Relaxed structures from a DFT study of N at the Σ3 (112)[1-10] symmetric tilt grain boundary in bcc Mo

They can include metastable forms and reference structures, such as a clean host or a free molecule. Learned potentials proposed many of the starting structures, and made any amorphous part.

A periodic cell (120 Mo and 1 N atoms), relaxed in r2SCAN with the first 18 atoms held:
121
Lattice="8.9117 0 0 4.4559 8.186 0 0 0 25.8702" pbc="T T T"
Mo 2.228 0.467 0
Mo 6.684 0.467 0
Mo 2.228 3.196 0
Mo 6.684 3.196 0
Mo 6.684 5.924 0
Mo 11.14 5.924 0
Mo 4.456 2.271 1.358
Mo 8.912 2.271 1.358
Mo 4.456 5 1.358
Mo 8.912 5 1.358
Mo 4.456 7.728 1.358
Mo 8.912 7.728 1.358
Mo 4.456 2.271 24.513
Mo 8.912 2.271 24.513
Mo 4.456 5 24.513
Mo 8.912 5 24.513
Mo 4.456 7.728 24.513
Mo 8.912 7.728 24.513
Mo 2.228 1.371 2.607
Mo 6.683 1.371 2.606
Mo 6.682 4.1 2.606
Mo 11.139 4.1 2.606
Mo 6.682 6.829 2.606
Mo 11.139 6.829 2.607
Mo 4.453 0.447 3.888
Mo 8.909 0.448 3.892
Mo 4.453 3.175 3.893
Mo 8.909 3.175 3.888
Mo 4.453 5.903 3.892
Mo 8.909 5.902 3.891
Mo 2.224 2.268 5.168
Mo 6.678 2.268 5.168
Mo 6.681 4.997 5.167
Mo 11.134 4.997 5.167
Mo 6.679 7.726 5.168
Mo 11.136 7.726 5.168
Mo 8.908 1.361 6.449
Mo 4.452 1.362 6.46
Mo 4.451 4.09 6.456
Mo 8.907 4.088 6.454
Mo 4.452 6.818 6.452
Mo 8.908 6.824 6.45
Mo 2.225 0.451 7.741
Mo 6.679 0.451 7.74
Mo 2.225 3.183 7.742
Mo 6.679 3.184 7.741
Mo 6.679 5.911 7.74
Mo 11.136 5.91 7.741
Mo 4.451 2.275 9.028
Mo 8.907 2.266 9.025
Mo 4.451 5.002 9.026
Mo 8.906 5.023 8.993
Mo 4.451 7.717 9.008
Mo 8.907 7.739 9.025
Mo 2.227 1.351 10.302
Mo 6.672 1.351 10.301
Mo 2.229 4.086 10.303
Mo 6.67 4.087 10.303
Mo 6.677 6.805 10.316
Mo 11.134 6.804 10.316
Mo 8.904 0.401 11.534
Mo 8.905 3.308 11.463
Mo 4.448 0.464 11.579
Mo 4.449 3.159 11.594
Mo 4.448 5.888 11.576
Mo 8.904 5.943 11.56
N 8.902 1.926 12.938
Mo 2.172 2.182 12.938
Mo 6.725 2.181 12.938
Mo 6.679 4.96 12.938
Mo 11.129 4.959 12.939
Mo 6.698 7.645 12.939
Mo 11.107 7.645 12.938
Mo 8.904 0.394 14.336
Mo 4.448 0.455 14.294
Mo 4.448 3.15 14.277
Mo 4.447 5.881 14.296
Mo 8.904 5.935 14.313
Mo 8.904 3.302 14.415
Mo 2.226 1.347 15.572
Mo 6.671 1.347 15.573
Mo 2.229 4.082 15.571
Mo 6.668 4.082 15.571
Mo 6.676 6.8 15.557
Mo 11.133 6.8 15.558
Mo 4.45 2.269 16.845
Mo 8.906 2.26 16.849
Mo 4.45 4.996 16.847
Mo 8.907 7.735 16.848
Mo 8.905 5.019 16.881
Mo 4.45 7.713 16.865
Mo 2.223 0.446 18.132
Mo 6.678 0.447 18.132
Mo 2.224 3.178 18.131
Mo 6.678 3.179 18.131
Mo 6.678 5.906 18.132
Mo 11.136 5.905 18.132
Mo 4.452 1.358 19.413
Mo 8.908 1.358 19.423
Mo 4.451 4.087 19.416
Mo 8.907 4.085 19.418
Mo 4.451 6.815 19.419
Mo 8.907 6.821 19.422
Mo 2.224 2.266 20.705
Mo 6.679 2.266 20.704
Mo 6.681 4.996 20.705
Mo 11.135 4.996 20.706
Mo 6.68 7.725 20.704
Mo 11.137 7.725 20.704
Mo 4.453 0.444 21.983
Mo 8.909 0.446 21.98
Mo 4.453 3.173 21.978
Mo 8.909 3.173 21.984
Mo 4.453 5.9 21.98
Mo 8.909 5.9 21.981
Mo 2.228 1.369 23.265
Mo 6.683 1.37 23.265
Mo 6.682 4.098 23.266
Mo 11.139 4.098 23.266
Mo 6.682 6.827 23.265
Mo 11.139 6.827 23.265

A periodic cell (120 Mo and 1 N atoms), relaxed in r2SCAN with the first 18 atoms held:
121
Lattice="8.9117 0 0 4.4559 8.186 0 0 0 25.8702" pbc="T T T"
Mo 2.228 0.467 0
Mo 6.684 0.467 0
Mo 2.228 3.196 0
Mo 6.684 3.196 0
Mo 6.684 5.924 0
Mo 11.14 5.924 0
Mo 4.456 2.271 1.358
Mo 8.912 2.271 1.358
Mo 4.456 5 1.358
Mo 8.912 5 1.358
Mo 4.456 7.728 1.358
Mo 8.912 7.728 1.358
Mo 4.456 2.271 24.513
Mo 8.912 2.271 24.513
Mo 4.456 5 24.513
Mo 8.912 5 24.513
Mo 4.456 7.728 24.513
Mo 8.912 7.728 24.513
Mo 2.228 1.394 2.606
Mo 6.683 1.395 2.61
Mo 6.683 4.124 2.61
Mo 11.139 4.123 2.606
Mo 6.683 6.855 2.606
Mo 11.139 6.854 2.604
Mo 4.454 0.486 3.893
Mo 8.909 0.486 3.893
Mo 4.454 3.217 3.892
Mo 8.911 3.217 3.892
Mo 4.455 5.945 3.895
Mo 8.909 5.945 3.895
Mo 2.225 2.329 5.165
Mo 6.681 2.327 5.173
Mo 6.681 5.057 5.171
Mo 11.137 5.068 5.16
Mo 6.681 7.778 5.171
Mo 11.137 7.786 5.178
Mo 4.457 1.443 6.454
Mo 8.906 1.443 6.454
Mo 4.46 4.175 6.459
Mo 8.903 4.175 6.459
Mo 4.452 6.895 6.461
Mo 8.912 6.895 6.461
Mo 2.227 0.535 7.721
Mo 2.227 3.323 7.693
Mo 6.682 0.542 7.758
Mo 6.682 3.279 7.753
Mo 6.682 6 7.768
Mo 11.138 6.017 7.76
Mo 4.484 2.399 9.014
Mo 8.879 2.4 9.015
Mo 4.462 5.128 9.047
Mo 8.902 5.128 9.047
Mo 4.453 7.847 9.033
Mo 8.91 7.847 9.033
Mo 2.225 1.654 10.085
Mo 6.68 1.438 10.345
Mo 6.68 4.181 10.341
Mo 11.136 4.24 10.319
Mo 6.681 6.928 10.369
Mo 11.137 6.935 10.355
Mo 4.393 0.587 11.609
Mo 8.965 0.588 11.609
Mo 4.451 3.313 11.563
Mo 8.905 3.313 11.564
Mo 4.445 6.023 11.613
Mo 8.911 6.021 11.614
N 2.224 0.5 11.671
Mo 2.22 2.18 12.963
Mo 6.677 2.155 12.963
Mo 6.677 4.849 12.993
Mo 11.132 4.943 12.978
Mo 11.133 7.663 12.983
Mo 6.677 7.438 13.197
Mo 4.455 0.288 14.323
Mo 8.9 0.288 14.323
Mo 4.433 3.025 14.282
Mo 8.922 3.025 14.282
Mo 4.429 5.733 14.328
Mo 8.926 5.734 14.328
Mo 2.222 1.215 15.584
Mo 6.678 1.237 15.574
Mo 2.222 3.942 15.578
Mo 6.679 3.944 15.578
Mo 6.678 6.658 15.647
Mo 11.134 6.685 15.579
Mo 4.45 2.153 16.852
Mo 8.909 2.153 16.852
Mo 4.445 4.873 16.86
Mo 8.915 4.873 16.861
Mo 4.445 7.611 16.868
Mo 8.913 7.611 16.868
Mo 2.224 0.357 18.149
Mo 6.68 0.355 18.14
Mo 2.224 3.081 18.137
Mo 6.68 3.083 18.14
Mo 11.136 5.808 18.138
Mo 6.68 5.806 18.154
Mo 4.453 1.281 19.42
Mo 8.908 1.281 19.42
Mo 4.452 4.006 19.422
Mo 8.909 4.007 19.421
Mo 4.451 6.737 19.423
Mo 8.91 6.737 19.423
Mo 2.224 2.209 20.713
Mo 6.681 2.209 20.71
Mo 6.681 4.937 20.713
Mo 11.137 4.937 20.711
Mo 6.681 7.667 20.714
Mo 11.137 7.667 20.71
Mo 4.454 0.404 21.986
Mo 8.908 0.403 21.986
Mo 4.454 3.131 21.985
Mo 8.909 3.132 21.985
Mo 4.453 5.86 21.985
Mo 8.91 5.86 21.985
Mo 2.227 1.348 23.267
Mo 6.683 1.346 23.267
Mo 2.227 4.076 23.268
Mo 6.683 4.075 23.269
Mo 6.683 6.805 23.268
Mo 11.138 6.804 23.267

A periodic cell (120 Mo and 1 N atoms), relaxed in r2SCAN with the first 18 atoms held:
121
Lattice="8.9117 0 0 4.4559 8.186 0 0 0 25.8702" pbc="T T T"
Mo 2.228 0.467 0
Mo 6.684 0.467 0
Mo 2.228 3.196 0
Mo 6.684 3.196 0
Mo 6.684 5.924 0
Mo 11.14 5.924 0
Mo 4.456 2.271 1.358
Mo 8.912 2.271 1.358
Mo 4.456 5 1.358
Mo 8.912 5 1.358
Mo 4.456 7.728 1.358
Mo 8.912 7.728 1.358
Mo 4.456 2.271 24.513
Mo 8.912 2.271 24.513
Mo 4.456 5 24.513
Mo 8.912 5 24.513
Mo 4.456 7.728 24.513
Mo 8.912 7.728 24.513
Mo 2.222 1.368 2.607
Mo 6.678 1.367 2.607
Mo 6.678 4.096 2.607
Mo 11.133 4.096 2.608
Mo 6.677 6.824 2.608
Mo 11.133 6.824 2.608
Mo 4.443 0.437 3.893
Mo 8.899 0.438 3.891
Mo 4.444 3.166 3.892
Mo 8.899 3.167 3.893
Mo 4.443 5.895 3.892
Mo 8.899 5.896 3.893
Mo 2.209 2.258 5.171
Mo 6.665 2.258 5.169
Mo 6.664 4.987 5.17
Mo 11.122 4.986 5.17
Mo 6.665 7.716 5.168
Mo 11.12 7.716 5.17
Mo 4.432 1.347 6.459
Mo 8.89 1.348 6.46
Mo 4.431 4.076 6.46
Mo 8.888 4.075 6.46
Mo 4.432 6.804 6.458
Mo 8.889 6.801 6.463
Mo 2.2 0.435 7.75
Mo 6.655 0.437 7.74
Mo 2.198 3.167 7.748
Mo 6.656 3.166 7.744
Mo 6.656 5.893 7.741
Mo 11.108 5.892 7.744
Mo 4.419 2.255 9.023
Mo 8.877 2.254 9.025
Mo 4.425 4.984 9.024
Mo 8.874 4.979 9.036
Mo 4.422 7.7 9.016
Mo 8.875 7.709 9.027
Mo 2.197 1.331 10.307
Mo 6.636 1.335 10.293
Mo 6.648 4.069 10.303
Mo 11.096 4.059 10.311
Mo 6.646 6.787 10.329
Mo 11.091 6.785 10.3
Mo 8.86 0.407 11.499
Mo 4.388 0.418 11.573
Mo 8.869 3.126 11.597
Mo 4.416 3.168 11.565
Mo 4.42 5.871 11.588
Mo 8.864 5.879 11.578
Mo 2.211 2.279 12.899
Mo 6.567 2.276 12.855
Mo 6.662 4.968 12.921
Mo 11.122 5.009 12.915
Mo 11.06 7.707 12.891
Mo 6.626 7.712 12.956
Mo 8.675 0.859 14.047
Mo 4.437 0.499 14.289
Mo 4.409 3.233 14.284
Mo 8.901 3.366 14.304
Mo 4.457 6.014 14.302
Mo 8.951 5.976 14.298
N 5.481 7.792 14.833
Mo 2.195 1.374 15.522
Mo 11.143 6.883 15.534
Mo 6.639 1.424 15.563
Mo 2.258 4.131 15.55
Mo 6.662 4.11 15.55
Mo 6.887 6.703 15.661
Mo 4.446 2.306 16.839
Mo 8.907 2.332 16.822
Mo 4.473 5.032 16.845
Mo 4.469 7.782 16.783
Mo 8.985 5.023 16.878
Mo 8.947 7.774 16.869
Mo 2.247 0.469 18.122
Mo 6.702 0.483 18.124
Mo 2.251 3.192 18.11
Mo 6.699 3.205 18.131
Mo 11.174 5.94 18.117
Mo 6.704 5.916 18.157
Mo 4.47 1.384 19.418
Mo 8.927 1.373 19.396
Mo 4.466 4.104 19.412
Mo 8.933 4.099 19.415
Mo 4.469 6.841 19.406
Mo 8.935 6.836 19.424
Mo 2.24 2.276 20.695
Mo 6.695 2.28 20.699
Mo 6.693 5.009 20.709
Mo 11.155 5.009 20.695
Mo 6.693 7.739 20.703
Mo 11.155 7.739 20.699
Mo 4.465 0.454 21.98
Mo 8.918 0.453 21.973
Mo 4.462 3.183 21.978
Mo 8.92 3.179 21.975
Mo 4.464 5.909 21.979
Mo 8.921 5.909 21.979
Mo 2.232 1.375 23.263
Mo 6.689 1.373 23.263
Mo 6.69 4.102 23.263
Mo 11.143 4.101 23.262
Mo 6.687 6.833 23.262
Mo 11.146 6.831 23.262

A periodic cell (120 Mo and 1 N atoms), relaxed in r2SCAN with the first 18 atoms held:
121
Lattice="8.9117 0 0 4.4559 8.186 0 0 0 25.8702" pbc="T T T"
Mo 2.228 0.467 0
Mo 6.684 0.467 0
Mo 2.228 3.196 0
Mo 6.684 3.196 0
Mo 6.684 5.924 0
Mo 11.14 5.924 0
Mo 4.456 2.271 1.358
Mo 8.912 2.271 1.358
Mo 4.456 5 1.358
Mo 8.912 5 1.358
Mo 4.456 7.728 1.358
Mo 8.912 7.728 1.358
Mo 4.456 2.271 24.513
Mo 8.912 2.271 24.513
Mo 4.456 5 24.513
Mo 8.912 5 24.513
Mo 4.456 7.728 24.513
Mo 8.912 7.728 24.513
Mo 2.227 1.366 2.605
Mo 6.683 1.366 2.605
Mo 6.683 4.095 2.604
Mo 11.14 4.095 2.604
Mo 6.683 6.824 2.603
Mo 11.138 6.824 2.604
Mo 4.453 0.437 3.888
Mo 8.909 0.437 3.887
Mo 4.453 3.167 3.888
Mo 8.909 3.167 3.886
Mo 4.454 5.895 3.886
Mo 8.91 5.894 3.889
Mo 2.224 2.256 5.164
Mo 6.679 2.256 5.164
Mo 6.68 4.985 5.162
Mo 11.136 4.985 5.163
Mo 6.68 7.715 5.163
Mo 11.136 7.715 5.163
Mo 8.908 1.349 6.444
Mo 4.452 4.073 6.447
Mo 4.452 6.806 6.446
Mo 4.452 1.346 6.452
Mo 8.908 4.072 6.452
Mo 8.908 6.803 6.451
Mo 2.226 0.437 7.736
Mo 6.677 0.436 7.736
Mo 2.223 3.161 7.735
Mo 6.681 3.161 7.735
Mo 6.684 5.893 7.731
Mo 11.132 5.894 7.731
Mo 8.906 2.248 9.019
Mo 4.451 2.253 9.028
Mo 4.45 4.979 8.991
Mo 8.906 4.973 9.014
Mo 4.45 7.728 8.99
Mo 8.906 7.716 9.02
Mo 2.228 1.328 10.306
Mo 6.67 1.327 10.306
Mo 2.22 4.05 10.294
Mo 6.678 4.05 10.293
Mo 6.701 6.79 10.286
Mo 11.108 6.79 10.287
Mo 4.448 5.916 11.418
Mo 4.448 0.438 11.586
Mo 8.904 0.418 11.562
Mo 8.903 3.12 11.551
Mo 4.447 3.191 11.578
Mo 8.903 5.876 11.553
Mo 2.195 2.174 12.926
Mo 6.696 2.174 12.927
Mo 6.738 4.896 12.887
Mo 11.066 4.896 12.888
Mo 6.687 7.661 12.899
Mo 11.119 7.662 12.899
Mo 4.446 5.541 13.927
Mo 4.447 0.35 14.316
Mo 8.902 0.38 14.309
Mo 4.446 3.022 14.269
Mo 8.903 3.137 14.291
Mo 8.902 5.883 14.304
Mo 2.213 4.03 15.52
Mo 6.682 4.03 15.519
N 4.448 6.763 15.459
Mo 6.612 6.77 15.522
Mo 11.194 6.771 15.521
Mo 2.218 1.318 15.564
Mo 6.677 1.318 15.565
Mo 4.449 2.258 16.838
Mo 8.905 2.304 16.842
Mo 4.449 5.009 16.791
Mo 8.906 5.012 16.822
Mo 8.905 7.7 16.839
Mo 4.45 7.888 17.077
Mo 2.244 0.466 18.148
Mo 6.657 0.466 18.147
Mo 2.229 3.195 18.112
Mo 6.672 3.195 18.113
Mo 6.68 5.911 18.124
Mo 11.132 5.912 18.125
Mo 4.451 1.366 19.413
Mo 4.451 4.095 19.397
Mo 8.907 4.103 19.406
Mo 4.452 6.813 19.444
Mo 8.907 6.818 19.412
Mo 8.906 1.419 19.47
Mo 2.231 2.281 20.705
Mo 6.672 2.281 20.706
Mo 6.68 4.999 20.702
Mo 11.135 4.999 20.701
Mo 6.68 7.734 20.711
Mo 11.134 7.735 20.711
Mo 4.452 0.448 21.983
Mo 8.908 0.45 21.988
Mo 4.452 3.178 21.984
Mo 8.908 3.189 21.993
Mo 4.452 5.9 21.984
Mo 8.909 5.907 21.976
Mo 2.227 1.374 23.268
Mo 6.682 1.373 23.267
Mo 6.682 4.102 23.263
Mo 11.139 4.101 23.263
Mo 6.683 6.829 23.266
Mo 11.138 6.829 23.266

A periodic cell (120 Mo and 1 N atoms), relaxed in r2SCAN with the first 18 atoms held:
121
Lattice="8.9117 0 0 4.4559 8.186 0 0 0 25.8702" pbc="T T T"
Mo 2.228 0.467 0
Mo 6.684 0.467 0
Mo 2.228 3.196 0
Mo 6.684 3.196 0
Mo 6.684 5.924 0
Mo 11.14 5.924 0
Mo 4.456 2.271 1.358
Mo 8.912 2.271 1.358
Mo 4.456 5 1.358
Mo 8.912 5 1.358
Mo 4.456 7.728 1.358
Mo 8.912 7.728 1.358
Mo 4.456 2.271 24.513
Mo 8.912 2.271 24.513
Mo 4.456 5 24.513
Mo 8.912 5 24.513
Mo 4.456 7.728 24.513
Mo 8.912 7.728 24.513
Mo 2.221 1.354 2.607
Mo 6.677 1.354 2.605
Mo 6.676 4.083 2.606
Mo 11.133 4.082 2.607
Mo 6.677 6.811 2.606
Mo 11.132 6.811 2.607
Mo 4.44 0.414 3.891
Mo 8.898 0.416 3.888
Mo 4.442 3.143 3.889
Mo 8.897 3.143 3.888
Mo 4.44 5.872 3.89
Mo 8.899 5.871 3.891
Mo 2.207 2.224 5.168
Mo 6.662 2.224 5.165
Mo 11.117 4.947 5.168
Mo 6.665 4.952 5.165
Mo 6.663 7.681 5.164
Mo 11.118 7.682 5.163
Mo 4.431 6.757 6.44
Mo 4.427 1.307 6.457
Mo 8.888 1.307 6.452
Mo 4.429 4.031 6.454
Mo 8.886 4.027 6.46
Mo 8.883 6.759 6.46
Mo 2.204 0.386 7.74
Mo 6.646 0.381 7.728
Mo 6.654 3.119 7.736
Mo 6.662 5.835 7.738
Mo 11.101 5.834 7.737
Mo 2.198 3.103 7.761
Mo 4.425 2.204 9.02
Mo 8.876 2.185 9.021
Mo 4.42 4.922 9.01
Mo 8.873 4.91 9.033
Mo 4.424 7.63 8.966
Mo 8.86 7.663 9.028
Mo 6.623 1.284 10.273
Mo 2.21 4.013 10.319
Mo 6.678 4.005 10.313
Mo 6.654 6.719 10.295
Mo 11.042 6.694 10.278
Mo 2.194 1.27 10.368
Mo 8.67 0.179 11.42
Mo 4.454 0.382 11.589
Mo 4.46 3.118 11.565
Mo 8.919 3.062 11.604
Mo 4.438 5.797 11.57
Mo 8.882 5.822 11.584
N 1.151 1.207 12.278
Mo 6.683 2.245 12.919
Mo 6.708 4.952 12.919
Mo 11.142 5.037 12.944
Mo 6.697 7.689 12.9
Mo 11.085 7.729 12.937
Mo 2.411 2.437 13.104
Mo 8.947 0.615 14.238
Mo 4.467 0.556 14.319
Mo 4.539 3.322 14.33
Mo 8.918 3.344 14.333
Mo 4.471 6.034 14.284
Mo 8.924 6.029 14.307
Mo 6.726 1.438 15.545
Mo 6.696 6.91 15.523
Mo 2.269 1.457 15.59
Mo 6.705 4.174 15.556
Mo 11.171 4.2 15.588
Mo 11.178 6.91 15.551
Mo 8.936 2.36 16.839
Mo 4.485 5.102 16.847
Mo 8.937 5.099 16.847
Mo 4.486 7.828 16.824
Mo 8.938 7.816 16.841
Mo 4.488 2.363 16.86
Mo 2.248 0.517 18.12
Mo 6.708 0.523 18.117
Mo 6.706 3.25 18.122
Mo 2.251 3.255 18.127
Mo 6.705 5.98 18.12
Mo 11.166 5.989 18.126
Mo 4.473 1.417 19.415
Mo 8.93 1.418 19.411
Mo 8.93 4.147 19.411
Mo 4.474 4.15 19.413
Mo 4.476 6.878 19.411
Mo 8.93 6.877 19.413
Mo 2.241 2.312 20.698
Mo 6.697 2.312 20.698
Mo 6.697 5.042 20.697
Mo 11.153 5.042 20.699
Mo 6.697 7.769 20.698
Mo 11.152 7.77 20.698
Mo 4.465 0.475 21.977
Mo 8.921 0.477 21.975
Mo 4.465 3.205 21.977
Mo 8.92 3.205 21.977
Mo 4.465 5.934 21.975
Mo 8.92 5.932 21.976
Mo 2.233 1.387 23.262
Mo 6.69 1.387 23.262
Mo 6.689 4.115 23.262
Mo 11.144 4.116 23.262
Mo 6.689 6.844 23.262
Mo 11.145 6.844 23.262

A periodic cell (120 Mo and 1 N atoms), relaxed in r2SCAN with the first 18 atoms held:
121
Lattice="8.9117 0 0 4.4559 8.186 0 0 0 25.8702" pbc="T T T"
Mo 2.228 0.467 0
Mo 6.684 0.467 0
Mo 2.228 3.196 0
Mo 6.684 3.196 0
Mo 6.684 5.924 0
Mo 11.14 5.924 0
Mo 4.456 2.271 1.358
Mo 8.912 2.271 1.358
Mo 4.456 5 1.358
Mo 8.912 5 1.358
Mo 4.456 7.728 1.358
Mo 8.912 7.728 1.358
Mo 4.456 2.271 24.513
Mo 8.912 2.271 24.513
Mo 4.456 5 24.513
Mo 8.912 5 24.513
Mo 4.456 7.728 24.513
Mo 8.912 7.728 24.513
Mo 2.227 1.367 2.604
Mo 6.683 1.366 2.603
Mo 6.683 4.095 2.603
Mo 11.139 4.095 2.603
Mo 6.683 6.824 2.603
Mo 11.139 6.823 2.603
Mo 4.454 0.437 3.887
Mo 8.909 0.436 3.887
Mo 4.454 3.166 3.886
Mo 8.91 3.166 3.886
Mo 4.454 5.894 3.886
Mo 8.909 5.894 3.886
Mo 2.224 2.255 5.162
Mo 6.68 2.255 5.162
Mo 6.68 4.984 5.162
Mo 11.136 4.984 5.162
Mo 6.681 7.713 5.161
Mo 11.136 7.712 5.163
Mo 4.451 1.344 6.447
Mo 8.909 1.344 6.447
Mo 4.452 4.073 6.448
Mo 8.909 4.073 6.447
Mo 4.453 6.802 6.447
Mo 8.908 6.801 6.448
Mo 2.225 0.434 7.735
Mo 6.68 0.431 7.736
Mo 2.225 3.162 7.734
Mo 6.681 3.159 7.734
Mo 6.681 5.893 7.729
Mo 11.136 5.89 7.737
Mo 4.45 2.25 9.009
Mo 8.907 2.25 9.009
Mo 4.449 4.982 9.009
Mo 8.909 4.983 9.009
Mo 4.452 7.709 9.011
Mo 8.906 7.709 9.011
Mo 2.222 1.321 10.295
Mo 6.678 1.313 10.295
Mo 2.222 4.047 10.298
Mo 6.677 4.053 10.271
Mo 6.677 6.782 10.288
Mo 11.133 6.779 10.298
Mo 4.437 0.415 11.548
Mo 8.915 0.414 11.547
Mo 4.456 3.146 11.534
Mo 8.896 3.147 11.535
Mo 4.446 5.88 11.541
Mo 8.906 5.88 11.541
Mo 6.676 2.155 12.824
Mo 2.217 2.196 12.908
Mo 6.673 4.938 12.86
Mo 11.13 4.932 12.904
Mo 11.13 7.644 12.914
Mo 6.674 7.652 12.915
Mo 4.401 3.076 14.23
Mo 8.947 3.076 14.232
Mo 4.44 0.356 14.267
Mo 8.908 0.356 14.266
Mo 4.439 5.831 14.253
Mo 8.91 5.83 14.252
Mo 6.674 3.819 15.216
Mo 6.676 1.242 15.513
Mo 2.22 1.286 15.533
Mo 2.22 4.041 15.541
Mo 11.132 6.728 15.548
Mo 6.676 6.731 15.555
Mo 4.441 2.229 16.795
Mo 8.914 2.228 16.794
N 6.679 4.943 16.802
Mo 4.498 4.967 16.81
Mo 8.859 4.967 16.809
Mo 4.446 7.702 16.842
Mo 8.911 7.702 16.841
Mo 6.678 0.441 18.106
Mo 2.222 0.486 18.12
Mo 2.223 3.185 18.091
Mo 6.679 3.188 18.073
Mo 11.135 5.878 18.099
Mo 6.68 6.092 18.372
Mo 4.462 1.377 19.396
Mo 8.898 1.377 19.396
Mo 4.447 4.093 19.414
Mo 8.911 4.093 19.414
Mo 4.424 6.836 19.432
Mo 8.936 6.836 19.433
Mo 2.224 2.283 20.694
Mo 6.68 2.273 20.688
Mo 6.681 4.994 20.739
Mo 11.136 4.998 20.698
Mo 11.136 7.731 20.697
Mo 6.679 7.785 20.765
Mo 4.46 0.458 21.981
Mo 8.9 0.458 21.981
Mo 4.452 3.175 21.978
Mo 8.911 3.175 21.978
Mo 4.448 5.911 21.986
Mo 8.913 5.91 21.986
Mo 2.227 1.387 23.28
Mo 6.683 1.375 23.266
Mo 6.682 4.098 23.268
Mo 11.139 4.102 23.259
Mo 6.683 6.836 23.273
Mo 11.138 6.831 23.264

A periodic cell (119 Mo and 1 N atoms), relaxed in r2SCAN with the first 18 atoms held:
120
Lattice="8.9117 0 0 4.4559 8.186 0 0 0 25.8702" pbc="T T T"
Mo 2.228 0.467 0
Mo 6.684 0.467 0
Mo 2.228 3.196 0
Mo 6.684 3.196 0
Mo 6.684 5.924 0
Mo 11.14 5.924 0
Mo 4.456 2.271 1.358
Mo 8.912 2.271 1.358
Mo 4.456 5 1.358
Mo 8.912 5 1.358
Mo 4.456 7.728 1.358
Mo 8.912 7.728 1.358
Mo 4.456 2.271 24.513
Mo 8.912 2.271 24.513
Mo 4.456 5 24.513
Mo 8.912 5 24.513
Mo 4.456 7.728 24.513
Mo 8.912 7.728 24.513
Mo 2.23 1.357 2.615
Mo 6.688 1.358 2.615
Mo 2.229 4.086 2.616
Mo 6.687 4.086 2.616
Mo 6.687 6.814 2.615
Mo 11.141 6.814 2.614
Mo 4.46 0.421 3.904
Mo 8.916 0.417 3.904
Mo 4.462 3.149 3.902
Mo 8.915 3.152 3.903
Mo 4.46 5.877 3.901
Mo 8.915 5.879 3.904
Mo 2.233 2.235 5.182
Mo 6.69 2.231 5.184
Mo 6.687 4.962 5.191
Mo 11.149 4.965 5.181
Mo 6.69 7.69 5.187
Mo 11.145 7.692 5.184
Mo 4.468 1.312 6.482
Mo 8.922 1.32 6.468
Mo 4.47 4.042 6.484
Mo 8.915 4.039 6.485
Mo 4.466 6.779 6.484
Mo 8.922 6.767 6.479
Mo 2.246 0.398 7.764
Mo 6.693 0.4 7.769
Mo 2.238 3.128 7.757
Mo 6.695 3.116 7.783
Mo 11.145 5.846 7.755
Mo 6.7 5.856 7.769
Mo 4.461 2.207 9.05
Mo 8.946 2.181 9.043
Mo 4.468 4.94 9.034
Mo 4.46 7.667 9.047
Mo 8.913 4.926 9.074
Mo 8.931 7.669 9.052
Mo 2.239 1.282 10.317
Mo 2.218 4.002 10.323
Mo 6.694 4.007 10.332
Mo 11.156 6.71 10.292
Mo 6.655 6.765 10.328
Mo 6.758 1.242 10.404
Mo 4.444 0.367 11.582
Mo 8.897 2.928 11.63
Mo 4.458 3.156 11.566
Mo 8.908 5.807 11.59
Mo 4.447 5.854 11.551
N 7.89 1.092 12.159
Mo 11.13 7.71 12.846
Mo 2.277 2.27 12.9
Mo 6.663 5.029 12.92
Mo 11.117 4.977 12.897
Mo 6.666 7.749 12.912
Mo 6.541 2.367 13.042
Mo 8.872 0.607 14.013
Mo 4.441 0.55 14.284
Mo 4.395 3.294 14.313
Mo 8.909 3.362 14.292
Mo 4.431 6.019 14.268
Mo 8.887 6.052 14.279
Mo 2.182 1.442 15.52
Mo 6.67 1.441 15.545
Mo 6.656 4.187 15.549
Mo 11.121 4.171 15.536
Mo 6.635 6.918 15.505
Mo 11.14 6.909 15.496
Mo 8.893 2.336 16.773
Mo 4.436 2.354 16.824
Mo 4.434 5.09 16.827
Mo 8.891 5.103 16.816
Mo 4.44 7.816 16.788
Mo 8.892 7.817 16.81
Mo 2.209 0.523 18.086
Mo 6.67 0.517 18.092
Mo 2.206 3.249 18.101
Mo 6.671 3.252 18.1
Mo 6.664 5.986 18.095
Mo 11.123 5.98 18.097
Mo 4.442 1.415 19.392
Mo 8.897 1.415 19.387
Mo 4.442 4.146 19.39
Mo 8.897 4.138 19.381
Mo 4.44 6.879 19.387
Mo 8.898 6.876 19.393
Mo 2.215 2.31 20.681
Mo 6.673 2.309 20.68
Mo 6.672 5.042 20.681
Mo 11.129 5.042 20.681
Mo 6.672 7.768 20.68
Mo 11.128 7.767 20.679
Mo 4.448 0.475 21.965
Mo 8.904 0.475 21.961
Mo 4.448 3.203 21.966
Mo 8.905 3.204 21.963
Mo 4.447 5.931 21.964
Mo 8.903 5.929 21.962
Mo 2.224 1.386 23.253
Mo 6.681 1.387 23.253
Mo 6.68 4.115 23.254
Mo 11.136 4.114 23.254
Mo 6.68 6.844 23.254
Mo 11.136 6.844 23.255
